Relaxed surfaces of ZnGaScS4 (I-4)

Miller indices refer to the conventional cell with roughly a = 5.5 Å, c = 10.5 Å. A slab's termination, or an adsorbate's site, needn't be the most stable one. Unless it was free, the lattice is the bulk crystal's, which may come from another functional.

A (001) slab (6 Ga, 24 S, 6 Sc and 6 Zn atoms), relaxed in r2SCAN with the first 16 atoms held:
42
Lattice="5.2875 0 0 0 10.575 0 0 0 31.9873" pbc="T T F"
Sc 0 2.644 13.146
Sc 0 7.931 13.146
S 1.408 1.288 14.627
S 3.879 3.999 14.627
S 1.408 6.576 14.627
S 3.879 9.287 14.627
Zn 0 0 15.994
Ga 2.644 2.644 15.994
Zn 0 5.287 15.994
Ga 2.644 7.931 15.994
S 3.999 1.408 17.36
S 1.288 3.879 17.36
S 3.999 6.696 17.36
S 1.288 9.167 17.36
Sc 2.644 0 18.842
Sc 2.644 5.287 18.842
S 1.145 6.636 8.823
S 1.309 1.038 8.974
S 4.065 3.996 8.956
S 4.195 9.221 8.956
Sc 1.78 9.083 9.296
Zn 3.012 5.887 9.64
Zn 2.66 2.528 10.147
Ga 5.061 0.17 10.408
Ga 0.162 5.157 10.364
S 1.504 3.934 11.668
S 4.039 6.389 11.689
S 1.291 9.405 11.69
S 3.775 1.274 11.814
S 3.988 3.703 20.164
S 1.127 6.555 20.27
S 3.968 9.274 20.423
S 1.342 1.278 20.512
Ga 5.06 5.047 21.564
Ga 5.252 0 21.825
Zn 2.673 2.794 21.894
Zn 2.672 10.284 22.123
Sc 1.78 6.782 22.648
S 1.306 4.248 23.024
S 4.183 6.577 22.975
S 3.967 1.311 23.151
S 1.109 9.186 23.256
